Relaxed surfaces of Y4Si3H4F10Br4 (P-1)

Miller indices refer to the conventional cell with roughly a = 7.7 Å, b = 7.7 Å, c = 16.6 Å, alpha = 84.4°, beta = 82.4°, gamma = 64.0°. A slab's termination, or an adsorbate's site, needn't be the most stable one. Unless it was free, the lattice is the bulk crystal's, which may come from another functional.

A (001) slab (8 Br, 20 F, 8 H, 6 Si and 8 Y atoms), relaxed in r2SCAN with the first 12 atoms held:
50
Lattice="7.7104 0 0 3.3854 6.929 0 0 0 28.9325" pbc="T T F"
Br 1.259 0.085 13.935
Br 5.08 0.135 13.929
Br 6.817 3.537 13.933
Br 2.924 3.605 13.94
Y 3.112 1.154 15.908
Y 6.859 1.326 15.909
Y 8.661 4.618 15.909
Y 4.696 4.791 15.91
F 6.704 5.779 16.048
F 1.157 2.315 16.057
F 4.883 2.523 16.055
F 10.429 5.99 16.056
H 7.42 3.16 7.702
H 3.543 5.507 7.672
F 3.734 0.976 7.836
H 0.969 1.137 7.858
H 4.798 3.487 7.889
F 8.476 5.745 7.976
Si 8.039 2.21 8.662
Si 4.113 4.556 8.661
Si 7.764 6.868 8.875
Si 2.191 3.429 9.737
Si 5.824 5.759 9.936
Si 6.234 1.172 9.954
F 2.861 2.356 10.725
F 9.212 4.522 10.687
H 5.125 6.84 10.676
H 5.599 2.239 10.77
H 6.862 0.215 10.902
H 6.379 4.825 10.95
F 5.063 0.306 17.042
F 6.955 3.454 17.043
F 2.902 3.772 17.046
F 4.794 6.917 17.044
F 7.127 1.153 18.168
F 3.074 1.471 18.168
F 4.965 4.618 18.169
F 8.621 4.936 18.168
F 5.147 2.401 19.157
F 8.873 2.608 19.157
F 2.985 5.866 19.157
F 6.71 6.073 19.157
Y 5.332 0.134 19.302
Y 1.37 0.306 19.303
Y 3.17 3.598 19.304
Y 6.917 3.77 19.303
Br 7.108 1.324 21.277
Br 3.218 1.379 21.277
Br 4.946 4.788 21.277
Br 8.766 4.844 21.277

A (11-1) slab (16 Br, 40 F, 16 H, 12 Si and 16 Y atoms), relaxed in r2SCAN with the first 38 atoms held:
100
Lattice="8.168 0 0 3.7037 19.073 0 0 0 26.8242" pbc="T T F"
H 11.111 16.022 11.614
Br 5.903 8.939 11.746
H 8.724 16.14 11.682
Br 1.889 0.488 11.803
Br 5.972 0.482 11.791
Y 3.793 2.761 11.78
Y 7.879 2.761 11.78
Y 3.998 6.665 11.77
Y 8.081 6.666 11.77
Br 1.819 8.944 11.759
H 2.771 12.359 11.868
H 8.552 12.478 11.936
Si 9.796 13.173 12.359
F 1.977 6.03 12.611
F 6.061 6.023 12.606
F 4.083 4.663 13.008
F 8.169 4.662 13.008
Si 5.811 14.289 12.998
H 7.1 14.939 13.346
F 2.043 3.157 13.391
F 6.125 3.156 13.388
H 4.728 15.185 13.478
F 4.021 1.795 13.791
F 8.102 1.794 13.791
F 6.98 11.385 13.927
F 4.423 11.45 13.971
Si 5.732 12.266 14.418
Y 1.957 1.155 14.627
Y 6.04 1.154 14.628
Y 1.752 5.056 14.618
Y 5.836 5.057 14.618
Br 3.939 7.336 14.602
Br 8.007 7.332 14.602
Br 11.641 17.948 14.644
Br 7.573 17.952 14.643
Si 9.849 13.018 14.827
F 2.989 13.834 15.275
F 8.6 13.899 15.319
F 2.145 6.527 7.726
F 6.231 6.523 7.721
Br 3.845 9.833 7.661
Br 7.928 9.831 7.659
F 4.225 4.803 8.018
F 8.311 4.803 8.017
H 9.765 16.336 8.203
F 2.898 14.247 8.455
F 8.535 14.205 8.537
Y 2.175 4.531 8.849
Y 6.259 4.528 8.848
Br 3.672 2.016 8.946
Br 7.761 2.016 8.945
Y 1.793 8.235 8.893
Y 5.877 8.231 8.889
Si 9.803 15.076 8.971
Si 5.767 15.636 9.184
F 4.528 16.622 9.428
F 7.044 16.565 9.467
F 3.822 7.66 9.711
F 7.908 7.659 9.71
F 1.708 6.313 10.191
F 5.79 6.309 10.185
H 6.786 12.901 10.304
H 4.391 13.142 10.38
F 7.793 4.821 10.55
F 3.707 4.82 10.551
Si 5.677 13.795 10.715
F 1.713 3.444 10.885
F 5.798 3.443 10.882
Si 9.868 15.278 11.306
H 1.994 9.908 14.82
F 3.756 4.376 15.519
F 7.84 4.373 15.519
Si 9.723 10.88 15.849
F 1.668 2.998 15.851
F 5.751 2.997 15.85
H 8.275 10.672 16.118
F 3.749 1.506 16.213
F 7.838 1.505 16.212
H 5.391 9.32 16.595
F 1.783 0.147 16.684
F 5.867 0.157 16.691
Si 5.755 12.465 16.757
H 4.816 13.546 17.14
H 7.104 12.826 17.268
Br 1.631 5.807 17.456
Br 5.714 5.805 17.461
Y 7.543 18.659 17.508
Y 11.625 18.658 17.507
Y 4.219 3.289 17.55
Y 8.303 3.289 17.55
Si 5.007 10.37 17.57
Si 2.728 10.525 17.814
F 2.186 3.019 18.384
F 6.271 3.016 18.382
F 4.189 1.293 18.676
F 8.276 1.292 18.674
H 2.384 11.556 18.839
Br 5.51 17.072 18.76
Br 9.593 17.075 18.762
H 5.696 10.112 18.863
